Relaxed surfaces of SiAs2Te4 (P42/m)

Miller indices refer to the conventional cell with roughly a = 5.8 Å, c = 13.7 Å. A slab's termination, or an adsorbate's site, needn't be the most stable one. Unless it was free, the lattice is the bulk crystal's, which may come from another functional.

A (100) slab (8 As, 4 Si and 16 Te atoms), relaxed in r2SCAN+rVV10:
28
Lattice="5.893 0 0 0 13.6727 0 0 0 23.1159" pbc="T T F"
Te 4.589 1.942 7.093
Te 1.336 4.887 7.062
Te 1.336 8.786 7.062
Te 4.589 11.731 7.093
As 5.508 6.836 7.441
As 1.204 0 8.425
Si 0.017 3.426 8.642
Si 0.017 10.247 8.642
As 4.691 0 8.844
As 0.178 6.836 9.803
Te 1.52 2.01 10.112
Te 4.368 4.841 10.076
Te 4.368 8.832 10.076
Te 1.52 11.663 10.112
Te 4.373 2.01 13.004
Te 1.525 4.841 13.04
Te 1.525 8.832 13.04
Te 4.373 11.663 13.004
As 5.715 6.836 13.313
As 1.202 0 14.272
Si 5.876 3.426 14.474
Si 5.876 10.247 14.474
As 4.689 0 14.69
As 0.385 6.836 15.675
Te 1.304 1.942 16.023
Te 1.304 11.731 16.023
Te 4.557 4.887 16.053
Te 4.557 8.786 16.053

A (210) slab (16 As, 8 Si and 32 Te atoms), relaxed in r2SCAN+rVV10:
56
Lattice="13.6727 0 0 0 13.1771 0 0 0 26.119" pbc="T T F"
Te 1.917 10.9 7.182
Te 11.756 10.9 7.182
As 6.836 10.076 7.844
Te 4.882 8.456 8.533
Te 8.791 8.456 8.533
As 0 11.603 8.818
Si 3.422 10.42 9.143
Si 10.251 10.42 9.143
Te 4.849 12.481 9.48
Te 8.824 12.481 9.48
As 0 9.291 9.56
Te 1.908 5.619 10.126
Te 11.765 5.619 10.126
As 6.836 10.892 10.129
As 6.836 5.016 10.753
Te 4.863 3.295 11.071
Te 8.81 3.295 11.071
Te 2.027 9.823 11.179
Te 11.646 9.823 11.179
As 0 6.451 11.713
Te 2.07 0.784 12.015
Te 11.603 0.784 12.015
Si 3.428 5.132 12.065
Si 10.245 5.132 12.065
As 0 4.123 12.496
Te 4.848 7.171 12.591
Te 8.825 7.171 12.591
As 6.836 12.917 12.989
As 6.836 5.531 13.13
Te 4.848 11.277 13.528
Te 8.825 11.277 13.528
As 0 1.148 13.623
Si 3.428 0.139 14.054
Si 10.245 0.139 14.054
Te 2.07 4.487 14.104
Te 11.603 4.487 14.104
As 0 11.997 14.407
Te 2.027 8.625 14.94
Te 11.646 8.625 14.94
Te 4.863 1.976 15.048
Te 8.81 1.976 15.048
As 6.836 0.255 15.366
As 6.836 7.555 15.99
Te 1.908 12.829 15.993
Te 11.765 12.829 15.993
Te 4.849 5.967 16.639
Te 8.824 5.967 16.639
As 0 9.157 16.559
Si 3.422 8.028 16.976
Si 10.251 8.028 16.976
As 0 6.845 17.301
Te 4.882 9.992 17.586
Te 8.791 9.992 17.586
As 6.836 8.372 18.276
Te 1.917 7.548 18.937
Te 11.756 7.548 18.937

A (120) slab (16 As, 8 Si and 32 Te atoms), relaxed in r2SCAN+rVV10:
56
Lattice="13.6727 0 0 0 13.1771 0 0 0 26.0966" pbc="T T F"
Te 4.916 9.816 7.285
Te 8.756 9.816 7.285
As 6.836 11.355 8.185
As 0 9.602 8.34
Te 1.971 12.411 8.4
Te 11.702 12.411 8.4
Si 3.414 10.488 9.188
Si 10.259 10.488 9.188
Te 1.985 8.452 9.644
Te 11.688 8.452 9.644
As 0 11.499 9.864
Te 4.926 2.168 9.973
Te 8.747 2.168 9.973
As 6.836 9.914 10.139
As 6.836 3.648 10.993
As 0 1.643 11.104
Te 1.948 4.516 11.077
Te 11.725 4.516 11.077
Te 4.814 11.287 11.142
Te 8.859 11.287 11.142
Si 3.423 2.66 11.939
Si 10.25 2.66 11.939
Te 4.794 7.188 12.141
Te 8.879 7.188 12.141
Te 2.004 0.634 12.501
Te 11.669 0.634 12.501
As 0 3.594 12.566
As 6.836 2.085 12.855
As 6.836 8.457 13.242
As 0 6.947 13.531
Te 2.004 9.908 13.596
Te 11.669 9.908 13.596
Te 4.794 3.354 13.956
Te 8.879 3.354 13.956
Si 3.423 7.882 14.157
Si 10.25 7.882 14.157
Te 1.948 6.026 15.019
Te 11.725 6.026 15.019
As 0 8.899 14.992
Te 4.814 12.432 14.955
Te 8.859 12.432 14.955
As 6.836 6.894 15.103
As 6.836 0.628 15.958
Te 4.926 8.373 16.124
Te 8.747 8.373 16.124
As 0 12.219 16.233
Te 1.985 2.09 16.452
Te 11.688 2.09 16.452
Si 3.414 0.053 16.909
Si 10.259 0.053 16.909
Te 1.971 11.308 17.697
Te 11.702 11.308 17.697
As 0 0.939 17.757
As 6.836 12.363 17.912
Te 4.916 0.726 18.811
Te 8.756 0.726 18.811

A (110) slab (12 As, 6 Si and 24 Te atoms), relaxed in r2SCAN+rVV10:
42
Lattice="8.3339 0 0 0 13.6727 0 0 0 26.7487" pbc="T T F"
Te 0.186 1.918 7.267
Te 0.186 11.755 7.267
As 0.761 6.836 8.202
As 7.352 0 8.618
Te 2.237 4.853 9.12
Te 6.422 4.869 9.108
Te 2.237 8.82 9.12
Te 6.422 8.804 9.108
Si 0.159 3.424 9.284
Si 0.159 10.249 9.284
As 1.02 0 9.993
As 7.745 6.836 10.227
Te 4.246 1.974 11.303
Te 4.246 11.699 11.303
Te 0.056 2.028 11.392
Te 0.056 11.645 11.392
As 4.842 6.836 12.359
As 3.172 0 12.67
Si 4.167 3.419 13.374
Te 2.083 4.865 13.357
Te 6.251 4.865 13.392
Te 2.083 8.807 13.357
Te 6.251 8.807 13.392
Si 4.167 10.254 13.374
As 5.162 0 14.079
As 3.492 6.836 14.389
Te 4.088 1.974 15.446
Te 8.277 2.028 15.356
Te 8.277 11.645 15.356
Te 4.088 11.699 15.446
As 0.589 6.836 16.522
As 7.314 0 16.756
Si 8.174 3.424 17.465
Si 8.174 10.249 17.465
Te 1.912 4.869 17.64
Te 6.097 4.853 17.628
Te 1.912 8.804 17.64
Te 6.097 8.82 17.628
As 0.982 0 18.13
As 7.572 6.836 18.547
Te 8.148 1.918 19.482
Te 8.148 11.755 19.482
